Relaxed structures from a DFT study of Se on C's site at the coherent twin boundary on (111) in C (Fd-3m)

They can include metastable forms and reference structures, such as a clean host or a free molecule. Learned potentials proposed many of the starting structures, and made any amorphous part.

A guest at one site (C431Se), relaxed in r2SCAN:
432
Lattice="7.5515 -4.3599 0 0 8.7197 0 0 0 37.0507" pbc="T T T"
C 3.784 -2.174 1.492
C 6.302 -2.172 1.493
C 0.011 0.006 1.494
C 2.531 0.007 1.49
C 5.045 0.006 1.495
C 1.271 2.188 1.49
C 3.79 2.188 1.489
C 6.303 2.184 1.493
C 0.01 4.364 1.492
C 2.528 4.366 1.495
C 5.043 4.366 1.493
C 1.27 6.544 1.493
C 5.041 -2.899 2.003
C 1.273 -0.722 2.002
C 3.787 -0.721 2.008
C 6.303 -0.72 2.009
C 0.011 1.463 2.002
C 2.536 1.464 1.997
C 5.046 1.46 2.008
C 1.269 3.64 2.008
C 3.787 3.64 2.008
C 6.301 3.638 2.005
C 0.01 5.815 2.003
C 2.528 5.818 2.009
C 5.038 -2.897 3.54
C 1.278 -0.721 3.537
C 0.014 1.467 3.537
C 2.542 1.467 3.528
C 6.299 3.637 3.544
C 0.01 5.812 3.54
C 3.788 -0.721 3.55
C 6.302 -0.72 3.553
C 5.046 1.459 3.552
C 1.27 3.641 3.55
C 3.787 3.64 3.552
C 2.528 5.817 3.553
C 6.291 -3.619 4.04
C 1.298 0.749 4.023
C 0.012 7.258 4.04
C 2.531 -1.45 4.064
C 5.044 -1.449 4.065
C 3.79 0.733 4.062
C 6.302 0.733 4.069
C 0.01 2.917 4.064
C 2.53 2.916 4.062
C 5.042 2.911 4.07
C 1.267 5.092 4.065
C 3.786 5.091 4.069
C 1.305 0.753 5.544
C 6.294 -3.618 5.567
C 2.533 -1.453 5.61
C 5.043 -1.451 5.61
C 3.788 0.729 5.608
C 6.299 0.736 5.618
C 0.008 2.92 5.61
C 2.525 2.916 5.608
C 5.037 2.908 5.618
C 1.265 5.093 5.61
C 3.787 5.087 5.618
C 0.014 7.259 5.567
C 0.058 0.033 5.893
C 3.789 -2.184 6.134
C 6.304 -2.17 6.126
C 2.54 -0.001 6.118
C 5.04 -0.002 6.13
C 1.269 2.2 6.118
C 3.772 2.178 6.134
C 6.287 2.191 6.143
C 5.041 4.349 6.143
C 0.003 4.373 6.134
C 2.518 4.366 6.13
C 1.273 6.544 6.126
C 6.282 -2.14 7.687
C 2.574 -0.011 7.68
C 5.022 -0.031 7.677
C 7.541 0.014 7.684
C 6.213 2.122 7.714
C 1.278 2.235 7.68
C 3.747 2.163 7.681
C 4.945 4.32 7.714
Se 7.482 4.32 7.685
C 2.484 4.364 7.677
C 1.287 6.51 7.687
C 3.783 6.524 7.684
C 3.806 -0.75 8.198
C 6.276 -0.706 8.2
C 4.993 1.389 8.204
C 2.512 1.45 8.203
C 7.536 1.46 8.218
C 3.699 3.629 8.204
C 1.254 3.671 8.198
C 2.527 5.788 8.2
C 5.033 5.796 8.218
C 1.45 -0.808 8.256
C 0.026 1.66 8.256
C 5.791 3.343 8.437
C 1.293 -0.74 9.8
C 3.78 -0.742 9.778
C 6.28 -0.726 9.778
C 2.508 1.448 9.777
C 5.01 1.415 9.781
C 0.005 1.49 9.8
C 7.538 1.453 9.783
C 6.133 3.541 9.786
C 1.248 3.645 9.778
C 3.731 3.631 9.781
C 2.512 5.802 9.778
C 5.027 5.802 9.783
C 6.282 -2.178 10.303
C 0.017 0.01 10.271
C 2.528 -0.007 10.303
C 5.02 -0.02 10.303
C 7.539 -0.002 10.295
C 6.26 2.14 10.326
C 1.258 2.193 10.303
C 3.759 2.17 10.292
C 2.493 4.358 10.303
C 4.983 4.351 10.326
C 1.255 6.529 10.303
C 3.768 6.53 10.295
C 6.282 -2.184 11.839
C 2.515 -0.005 11.84
C 5.024 -0.012 11.843
C 7.54 -0.005 11.839
C 1.253 2.18 11.84
C 3.763 2.173 11.836
C 6.278 2.16 11.848
C 2.501 4.357 11.843
C 5.01 4.357 11.848
C 7.545 4.356 11.816
C 1.25 6.532 11.839
C 3.765 6.532 11.839
C 1.251 0.722 12.347
C 7.541 2.9 12.342
C 6.282 5.08 12.342
C 5.023 -1.461 12.355
C 7.542 -1.458 12.352
C 3.768 0.72 12.354
C 6.281 0.715 12.36
C 2.508 2.903 12.354
C 5.02 2.898 12.355
C 1.247 5.081 12.355
C 3.76 5.082 12.36
C 2.509 7.261 12.351
C 5.025 -1.46 13.893
C 7.543 -1.458 13.891
C 1.251 0.722 13.888
C 3.768 0.722 13.893
C 6.283 0.718 13.895
C 2.509 2.902 13.893
C 5.024 2.9 13.892
C 7.543 2.903 13.886
C 1.248 5.082 13.893
C 3.763 5.083 13.895
C 6.286 5.081 13.886
C 2.508 7.261 13.891
C 7.544 -2.912 14.402
C 3.767 -0.732 14.405
C 6.284 -0.734 14.407
C 2.509 1.449 14.404
C 5.026 1.447 14.406
C 7.542 1.449 14.404
C 1.25 3.628 14.405
C 3.766 3.628 14.406
C 6.285 3.628 14.401
C 2.507 5.809 14.407
C 5.026 5.807 14.404
C 1.25 7.989 14.402
C 7.544 -2.911 15.942
C 3.768 -0.731 15.944
C 6.286 -0.732 15.944
C 2.51 1.449 15.943
C 5.027 1.449 15.944
C 7.544 1.45 15.943
C 1.251 3.629 15.944
C 3.768 3.629 15.944
C 6.286 3.629 15.941
C 2.509 5.809 15.944
C 5.028 5.808 15.943
C 1.251 7.989 15.942
C 6.286 -2.185 16.456
C 2.51 -0.004 16.456
C 5.027 -0.004 16.457
C 7.544 -0.004 16.456
C 1.251 2.176 16.456
C 3.769 2.176 16.457
C 6.286 2.176 16.456
C 2.51 4.356 16.457
C 5.028 4.356 16.456
C 7.544 4.356 16.455
C 1.251 6.536 16.456
C 3.769 6.535 16.456
C 6.287 -2.184 17.995
C 2.511 -0.003 17.995
C 5.028 -0.004 17.995
C 7.546 -0.003 17.995
C 1.253 2.176 17.995
C 3.77 2.176 17.996
C 6.287 2.177 17.995
C 2.511 4.357 17.995
C 5.029 4.356 17.995
C 7.546 4.356 17.995
C 1.252 6.537 17.995
C 3.77 6.536 17.995
C 5.029 -1.457 18.508
C 7.546 -1.457 18.508
C 1.253 0.723 18.508
C 3.77 0.723 18.508
C 6.287 0.724 18.508
C 2.512 2.903 18.508
C 5.029 2.903 18.508
C 7.546 2.904 18.508
C 1.253 5.084 18.508
C 3.77 5.083 18.508
C 6.288 5.083 18.508
C 2.512 7.263 18.508
C 5.03 -1.456 20.047
C 7.547 -1.456 20.047
C 1.254 0.724 20.047
C 3.772 0.724 20.047
C 6.289 0.724 20.047
C 2.513 2.904 20.047
C 5.03 2.904 20.047
C 7.547 2.904 20.047
C 1.254 5.084 20.047
C 3.772 5.084 20.047
C 6.289 5.084 20.047
C 2.513 7.264 20.047
C 7.548 -2.909 20.56
C 3.772 -0.729 20.56
C 6.289 -0.729 20.56
C 2.513 1.451 20.56
C 5.031 1.451 20.56
C 7.548 1.451 20.56
C 1.255 3.631 20.56
C 3.772 3.631 20.56
C 6.289 3.631 20.56
C 2.513 5.811 20.56
C 5.031 5.811 20.56
C 1.255 7.991 20.56
C 7.549 -2.908 22.099
C 3.773 -0.728 22.099
C 6.29 -0.728 22.099
C 2.515 1.452 22.099
C 5.032 1.452 22.099
C 7.549 1.452 22.099
C 1.256 3.632 22.099
C 3.773 3.632 22.099
C 6.29 3.632 22.099
C 2.515 5.812 22.099
C 5.032 5.812 22.099
C 1.256 7.992 22.099
C 6.291 -2.181 22.612
C 2.515 -0.001 22.612
C 5.032 -0.001 22.612
C 7.549 -0.001 22.612
C 1.256 2.179 22.612
C 3.774 2.179 22.612
C 6.291 2.179 22.612
C 2.515 4.359 22.612
C 5.032 4.359 22.612
C 7.549 4.359 22.612
C 1.256 6.539 22.612
C 3.774 6.538 22.612
C 6.292 -2.18 24.151
C 2.516 -0.001 24.151
C 5.033 -0.001 24.151
C 7.551 -0.001 24.151
C 1.258 2.179 24.151
C 3.775 2.179 24.151
C 6.292 2.179 24.151
C 2.516 4.359 24.151
C 5.033 4.359 24.151
C 7.551 4.359 24.151
C 1.258 6.539 24.151
C 3.775 6.539 24.151
C 6.292 -3.634 24.664
C 2.517 -1.454 24.664
C 5.034 -1.454 24.664
C 1.258 0.726 24.664
C 3.775 0.726 24.664
C 6.292 0.726 24.664
C 0 2.906 24.664
C 2.517 2.906 24.664
C 5.034 2.906 24.664
C 1.258 5.086 24.664
C 3.775 5.086 24.664
C 0 7.266 24.664
C 6.294 -3.633 26.202
C 2.518 -1.453 26.202
C 5.035 -1.453 26.202
C 1.259 0.727 26.202
C 3.777 0.727 26.202
C 6.294 0.727 26.202
C 0.001 2.907 26.202
C 2.518 2.907 26.202
C 5.035 2.907 26.202
C 1.259 5.087 26.202
C 3.777 5.087 26.202
C 0.001 7.267 26.202
C 5.036 -2.906 26.718
C 1.26 -0.726 26.718
C 3.777 -0.726 26.718
C 6.294 -0.726 26.718
C 0.001 1.454 26.718
C 2.518 1.454 26.718
C 5.036 1.454 26.718
C 1.26 3.634 26.718
C 3.777 3.634 26.718
C 6.294 3.634 26.718
C 0.001 5.814 26.718
C 2.518 5.814 26.718
C 5.037 -2.905 28.281
C 1.261 -0.725 28.281
C 3.778 -0.725 28.281
C 6.296 -0.725 28.281
C 0.003 1.455 28.281
C 2.52 1.455 28.281
C 5.037 1.455 28.281
C 1.261 3.635 28.281
C 3.778 3.635 28.281
C 6.296 3.635 28.281
C 0.003 5.815 28.281
C 2.52 5.815 28.281
C 6.296 -3.631 28.798
C 2.52 -1.452 28.798
C 5.037 -1.452 28.798
C 1.262 0.728 28.798
C 3.779 0.728 28.798
C 6.296 0.728 28.798
C 0.003 2.908 28.798
C 2.52 2.908 28.798
C 5.037 2.908 28.798
C 1.262 5.088 28.798
C 3.779 5.088 28.798
C 0.003 7.268 28.798
C 6.297 -3.631 30.335
C 2.521 -1.451 30.335
C 5.039 -1.451 30.335
C 1.263 0.729 30.335
C 3.78 0.729 30.335
C 6.297 0.729 30.335
C 0.004 2.909 30.335
C 2.521 2.909 30.335
C 5.039 2.909 30.335
C 1.263 5.089 30.335
C 3.78 5.089 30.335
C 0.004 7.269 30.335
C 3.78 -2.177 30.848
C 6.298 -2.177 30.848
C 0.005 0.003 30.848
C 2.522 0.003 30.848
C 5.039 0.003 30.848
C 1.263 2.183 30.848
C 3.78 2.183 30.848
C 6.298 2.183 30.848
C 0.005 4.363 30.848
C 2.522 4.363 30.848
C 5.039 4.363 30.848
C 1.263 6.542 30.848
C 3.782 -2.177 32.387
C 6.299 -2.177 32.387
C 0.006 0.003 32.387
C 2.523 0.003 32.387
C 5.04 0.003 32.387
C 1.265 2.183 32.387
C 3.782 2.183 32.387
C 6.299 2.183 32.387
C 0.006 4.363 32.387
C 2.523 4.363 32.387
C 5.04 4.363 32.387
C 1.265 6.543 32.387
C 5.041 -2.903 32.9
C 1.265 -0.723 32.9
C 3.782 -0.723 32.9
C 6.299 -0.723 32.9
C 0.006 1.457 32.9
C 2.524 1.457 32.9
C 5.041 1.457 32.9
C 1.265 3.637 32.9
C 3.782 3.637 32.9
C 6.299 3.637 32.9
C 0.006 5.817 32.9
C 2.523 5.817 32.9
C 5.042 -2.902 34.44
C 1.266 -0.722 34.439
C 3.783 -0.722 34.439
C 6.3 -0.722 34.439
C 0.008 1.458 34.439
C 2.525 1.458 34.439
C 5.042 1.458 34.439
C 1.266 3.638 34.439
C 3.784 3.638 34.439
C 6.301 3.638 34.439
C 0.008 5.817 34.44
C 2.525 5.817 34.439
C 6.301 -3.629 34.952
C 2.525 -1.449 34.952
C 5.042 -1.449 34.952
C 1.267 0.731 34.952
C 3.784 0.731 34.952
C 6.301 0.731 34.952
C 0.008 2.911 34.952
C 2.525 2.911 34.952
C 5.043 2.911 34.951
C 1.267 5.091 34.952
C 3.784 5.091 34.952
C 0.008 7.271 34.952
C 6.302 -3.628 36.492
C 2.526 -1.448 36.491
C 5.043 -1.448 36.492
C 1.268 0.732 36.492
C 3.786 0.732 36.491
C 6.302 0.731 36.492
C 0.009 2.912 36.491
C 2.527 2.912 36.491
C 5.044 2.912 36.49
C 1.268 5.091 36.492
C 3.784 5.092 36.492
C 0.009 7.271 36.492
C 3.784 -2.174 37.004
C 6.302 -2.174 37.004
C 0.009 0.005 37.005
C 2.528 0.005 37.003
C 5.044 0.005 37.005
C 1.269 2.186 37.003
C 3.788 2.187 37.002
C 6.302 2.185 37.004
C 0.009 4.364 37.004
C 2.527 4.365 37.005
C 5.043 4.365 37.004
C 1.268 6.544 37.004

A guest at one site (C431Se), relaxed in r2SCAN:
432
Lattice="7.5515 -4.3599 0 0 8.7197 0 0 0 37.0507" pbc="T T T"
C 6.292 -2.192 1.493
C 2.519 -0.013 1.493
C 5.035 -0.014 1.495
C 1.26 2.167 1.493
C 3.777 2.168 1.493
C 6.292 2.163 1.49
C 0 4.342 1.489
C 2.517 4.346 1.495
C 5.032 4.347 1.493
C 1.259 6.523 1.49
C 3.775 6.528 1.493
C 0 8.706 1.494
C 3.777 -0.74 2.009
C 6.293 -0.741 2.009
C 0 1.442 2.006
C 2.521 1.442 2.003
C 5.034 1.439 2.008
C 1.259 3.619 2.009
C 3.775 3.62 2.009
C 6.29 3.617 2.003
C 0 5.79 1.997
C 2.518 5.799 2.008
C 5.031 5.802 2.003
C 1.261 7.977 2.003
C 0 1.444 3.544
C 2.523 1.444 3.54
C 6.288 3.612 3.538
C 0 5.783 3.528
C 5.029 5.804 3.54
C 1.263 7.972 3.538
C 3.777 -0.74 3.553
C 6.292 -0.741 3.552
C 5.033 1.439 3.55
C 1.26 3.619 3.552
C 3.774 3.62 3.553
C 2.518 5.798 3.55
C 1.272 0.719 4.04
C 6.28 5.079 4.04
C 0 7.22 4.024
C 5.036 -1.466 4.069
C 3.775 0.715 4.065
C 6.291 0.71 4.062
C 0 2.896 4.07
C 2.516 2.894 4.069
C 5.031 2.891 4.064
C 1.26 5.07 4.062
C 3.777 5.075 4.065
C 2.521 7.251 4.064
C 0 7.212 5.545
C 5.039 -1.465 5.618
C 1.272 0.717 5.567
C 3.774 0.717 5.611
C 6.289 0.713 5.608
C 0 2.902 5.618
C 2.512 2.895 5.618
C 5.027 2.891 5.611
C 1.263 5.073 5.608
C 3.778 5.077 5.611
C 6.28 5.077 5.567
C 2.525 7.251 5.611
C 0 8.652 5.894
C 6.306 -2.182 6.143
C 2.521 -0.016 6.126
C 5.03 -0.005 6.13
C 1.246 2.178 6.143
C 3.766 2.169 6.134
C 6.281 2.16 6.118
C 5.031 4.344 6.126
C 0 4.363 6.134
C 2.522 4.354 6.13
C 1.271 6.519 6.118
C 3.786 6.529 6.134
C 3.793 -2.18 7.684
C 6.283 -2.084 7.714
C 2.558 -0.012 7.687
C 5.014 0.025 7.677
Se 0 0.077 7.686
C 6.255 2.134 7.68
C 3.759 2.18 7.684
C 1.269 2.276 7.714
C 4.994 4.348 7.687
C 0 4.391 7.681
C 2.538 4.384 7.677
C 1.297 6.494 7.68
C 5.049 -2.899 8.218
C 3.803 -0.724 8.2
C 6.258 -0.66 8.204
C 4.999 1.437 8.198
C 2.503 1.461 8.218
C 3.749 3.636 8.2
C 1.294 3.7 8.204
C 0 5.818 8.203
C 2.552 5.796 8.198
C 6.127 3.505 8.256
C 1.425 7.865 8.256
C 0 2.031 8.436
C 5.041 -2.897 9.783
C 3.783 -0.718 9.777
C 6.272 -0.689 9.781
C 2.511 1.463 9.783
C 5.019 1.455 9.778
C 0 1.637 9.785
C 3.769 3.642 9.777
C 6.264 3.608 9.8
C 1.28 3.671 9.781
C 0 5.822 9.777
C 2.533 5.815 9.778
C 1.288 7.968 9.8
C 3.781 -2.171 10.295
C 6.275 -2.133 10.326
C 2.524 0.007 10.303
C 5.024 0.021 10.303
C 1.277 2.227 10.326
C 3.771 2.189 10.295
C 6.281 2.172 10.303
C 0 4.378 10.292
C 2.528 4.38 10.303
C 5.028 4.367 10.303
C 1.271 6.532 10.303
C 0 8.698 10.27
C 3.777 -2.169 11.839
C 6.283 -2.159 11.848
C 0 0.006 11.816
C 2.52 0.01 11.839
C 5.029 0.013 11.843
C 1.268 2.2 11.848
C 3.775 2.191 11.839
C 6.29 2.183 11.84
C 0 4.372 11.836
C 2.523 4.373 11.843
C 5.032 4.37 11.839
C 1.261 6.542 11.84
C 6.293 -3.622 12.342
C 1.259 0.737 12.342
C 0 7.274 12.347
C 2.518 -1.445 12.351
C 5.03 -1.439 12.36
C 3.775 0.738 12.355
C 6.292 0.735 12.354
C 0 2.921 12.355
C 2.522 2.921 12.36
C 5.034 2.915 12.351
C 1.26 5.095 12.354
C 3.777 5.098 12.355
C 6.295 -3.626 13.886
C 2.517 -1.445 13.891
C 5.031 -1.442 13.895
C 1.257 0.734 13.886
C 3.775 0.736 13.893
C 6.293 0.734 13.893
C 0 2.917 13.892
C 2.52 2.917 13.895
C 5.035 2.915 13.891
C 1.259 5.094 13.893
C 3.777 5.096 13.893
C 0 7.274 13.888
C 5.035 -2.898 14.403
C 1.258 -0.719 14.401
C 3.774 -0.718 14.407
C 6.292 -0.718 14.406
C 0 1.461 14.4
C 2.516 1.462 14.403
C 5.034 1.462 14.405
C 1.259 3.642 14.406
C 3.777 3.642 14.407
C 6.294 3.641 14.401
C 0 5.821 14.404
C 2.518 5.821 14.405
C 5.035 -2.9 15.943
C 1.258 -0.72 15.942
C 3.775 -0.719 15.944
C 6.293 -0.72 15.944
C 0 1.46 15.941
C 2.516 1.46 15.943
C 5.034 1.46 15.944
C 1.259 3.64 15.944
C 3.777 3.641 15.944
C 6.293 3.64 15.942
C 0 5.82 15.943
C 2.517 5.82 15.944
C 3.776 -2.174 16.456
C 6.293 -2.174 16.456
C 0 0.006 16.455
C 2.517 0.006 16.456
C 5.034 0.007 16.457
C 1.258 2.186 16.456
C 3.776 2.186 16.456
C 6.293 2.186 16.456
C 0 4.366 16.457
C 2.518 4.366 16.457
C 5.035 4.366 16.456
C 1.259 6.546 16.456
C 3.776 -2.175 17.995
C 6.293 -2.175 17.995
C 0 0.005 17.995
C 2.517 0.005 17.995
C 5.034 0.005 17.995
C 1.258 2.185 17.995
C 3.776 2.185 17.995
C 6.293 2.185 17.995
C 0 4.365 17.995
C 2.517 4.365 17.995
C 5.035 4.365 17.995
C 1.259 6.545 17.995
C 6.293 -3.629 18.508
C 2.517 -1.449 18.508
C 5.035 -1.449 18.508
C 1.259 0.731 18.508
C 3.776 0.731 18.508
C 6.293 0.731 18.508
C 0 2.911 18.508
C 2.517 2.911 18.508
C 5.035 2.911 18.508
C 1.259 5.091 18.508
C 3.776 5.091 18.508
C 0 7.271 18.508
C 6.293 -3.63 20.047
C 2.517 -1.45 20.047
C 5.035 -1.45 20.047
C 1.259 0.73 20.047
C 3.776 0.73 20.047
C 6.293 0.73 20.047
C 0 2.91 20.047
C 2.517 2.91 20.047
C 5.034 2.91 20.047
C 1.259 5.09 20.047
C 3.776 5.09 20.047
C 0 7.27 20.047
C 5.035 -2.904 20.56
C 1.259 -0.724 20.56
C 3.776 -0.724 20.56
C 6.293 -0.724 20.56
C 0 1.456 20.56
C 2.517 1.456 20.56
C 5.034 1.456 20.56
C 1.259 3.636 20.56
C 3.776 3.636 20.56
C 6.293 3.636 20.56
C 0 5.816 20.56
C 2.517 5.816 20.56
C 5.035 -2.905 22.099
C 1.259 -0.725 22.099
C 3.776 -0.725 22.099
C 6.293 -0.725 22.099
C 0 1.454 22.099
C 2.517 1.454 22.099
C 5.034 1.454 22.099
C 1.259 3.634 22.099
C 3.776 3.634 22.099
C 6.293 3.634 22.099
C 0 5.814 22.099
C 2.517 5.814 22.099
C 3.776 -2.179 22.612
C 6.293 -2.179 22.612
C 0 0.001 22.612
C 2.517 0.001 22.612
C 5.034 0.001 22.612
C 1.259 2.181 22.612
C 3.776 2.181 22.612
C 6.293 2.181 22.612
C 0 4.361 22.612
C 2.517 4.361 22.612
C 5.034 4.361 22.612
C 1.259 6.541 22.612
C 3.776 -2.181 24.151
C 6.293 -2.181 24.151
C 0 -0.001 24.151
C 2.517 -0.001 24.151
C 5.034 -0.001 24.151
C 1.259 2.179 24.151
C 3.776 2.179 24.151
C 6.293 2.179 24.151
C 0 4.359 24.151
C 2.517 4.359 24.151
C 5.034 4.359 24.151
C 1.259 6.539 24.151
C 5.034 -1.454 24.664
C 1.259 0.725 24.664
C 3.776 0.725 24.664
C 6.293 0.725 24.664
C 0 2.905 24.664
C 2.517 2.905 24.664
C 5.034 2.905 24.664
C 1.259 5.085 24.664
C 3.776 5.085 24.664
C 6.293 5.085 24.664
C 0 7.265 24.664
C 2.517 7.265 24.664
C 5.034 -1.456 26.202
C 1.259 0.724 26.202
C 3.776 0.724 26.202
C 6.293 0.724 26.202
C 0 2.904 26.202
C 2.517 2.904 26.202
C 5.034 2.904 26.202
C 1.259 5.084 26.202
C 3.776 5.084 26.202
C 6.293 5.084 26.202
C 0 7.264 26.202
C 2.517 7.264 26.202
C 3.776 -0.73 26.718
C 6.293 -0.73 26.718
C 0 1.45 26.718
C 2.517 1.45 26.718
C 5.034 1.45 26.718
C 1.259 3.63 26.718
C 3.776 3.63 26.718
C 6.293 3.63 26.718
C 0 5.81 26.718
C 2.517 5.81 26.718
C 5.034 5.81 26.718
C 1.259 7.99 26.718
C 3.776 -0.731 28.281
C 6.293 -0.731 28.281
C 0 1.449 28.281
C 2.517 1.449 28.281
C 5.034 1.449 28.281
C 1.259 3.628 28.281
C 3.776 3.628 28.281
C 6.293 3.628 28.281
C 0 5.808 28.281
C 2.517 5.808 28.281
C 5.034 5.808 28.281
C 1.259 7.988 28.281
C 5.034 -1.458 28.798
C 1.259 0.721 28.798
C 3.776 0.721 28.798
C 6.293 0.721 28.798
C 0 2.901 28.798
C 2.517 2.901 28.798
C 5.034 2.901 28.798
C 1.259 5.081 28.798
C 3.776 5.081 28.798
C 6.293 5.081 28.798
C 0 7.261 28.798
C 2.517 7.261 28.798
C 5.034 -1.46 30.335
C 1.259 0.72 30.335
C 3.776 0.72 30.335
C 6.293 0.72 30.335
C 0 2.9 30.335
C 2.517 2.9 30.335
C 5.034 2.9 30.336
C 1.259 5.08 30.335
C 3.776 5.08 30.335
C 6.293 5.08 30.335
C 0 7.26 30.335
C 2.517 7.26 30.335
C 6.293 -2.187 30.849
C 2.517 -0.007 30.849
C 5.034 -0.007 30.849
C 1.259 2.173 30.849
C 3.776 2.173 30.849
C 6.293 2.173 30.849
C 0 4.353 30.849
C 2.517 4.353 30.849
C 5.034 4.353 30.849
C 1.259 6.533 30.849
C 3.776 6.533 30.849
C 0 8.713 30.848
C 6.293 -2.188 32.387
C 2.517 -0.008 32.388
C 5.034 -0.008 32.387
C 1.259 2.171 32.387
C 3.776 2.171 32.388
C 6.293 2.171 32.388
C 0 4.351 32.387
C 2.517 4.351 32.387
C 5.034 4.351 32.388
C 1.259 6.531 32.388
C 3.776 6.531 32.388
C 0 8.711 32.387
C 3.776 -0.735 32.9
C 6.293 -0.736 32.9
C 0 1.444 32.9
C 2.517 1.444 32.901
C 5.034 1.444 32.9
C 1.259 3.624 32.9
C 3.776 3.624 32.9
C 6.293 3.624 32.9
C 0 5.804 32.9
C 2.517 5.804 32.9
C 5.034 5.804 32.901
C 1.259 7.984 32.9
C 3.776 -0.737 34.439
C 6.293 -0.737 34.439
C 0 1.443 34.439
C 2.517 1.443 34.44
C 5.035 1.443 34.439
C 1.259 3.623 34.439
C 3.776 3.623 34.439
C 6.293 3.623 34.44
C 0 5.803 34.44
C 2.517 5.803 34.439
C 5.034 5.803 34.44
C 1.259 7.983 34.44
C 5.034 -1.464 34.952
C 1.259 0.716 34.953
C 3.776 0.716 34.952
C 6.293 0.715 34.952
C 0 2.895 34.952
C 2.517 2.896 34.952
C 5.034 2.896 34.952
C 1.259 5.075 34.952
C 3.776 5.076 34.952
C 6.293 5.076 34.953
C 0 7.256 34.953
C 2.517 7.256 34.952
C 5.034 -1.465 36.492
C 1.259 0.715 36.492
C 3.776 0.715 36.492
C 6.293 0.714 36.491
C 0 2.894 36.49
C 2.518 2.895 36.492
C 5.034 2.895 36.491
C 1.259 5.073 36.491
C 3.775 5.075 36.492
C 6.293 5.075 36.492
C 0 7.254 36.492
C 2.517 7.255 36.491
C 6.293 -2.192 37.004
C 2.518 -0.012 37.004
C 5.035 -0.013 37.005
C 1.259 2.168 37.004
C 3.777 2.168 37.004
C 6.292 2.166 37.003
C 0 4.345 37.002
C 2.517 4.347 37.005
C 5.033 4.348 37.004
C 1.259 6.526 37.003
C 3.775 6.528 37.004
C 0 8.707 37.005
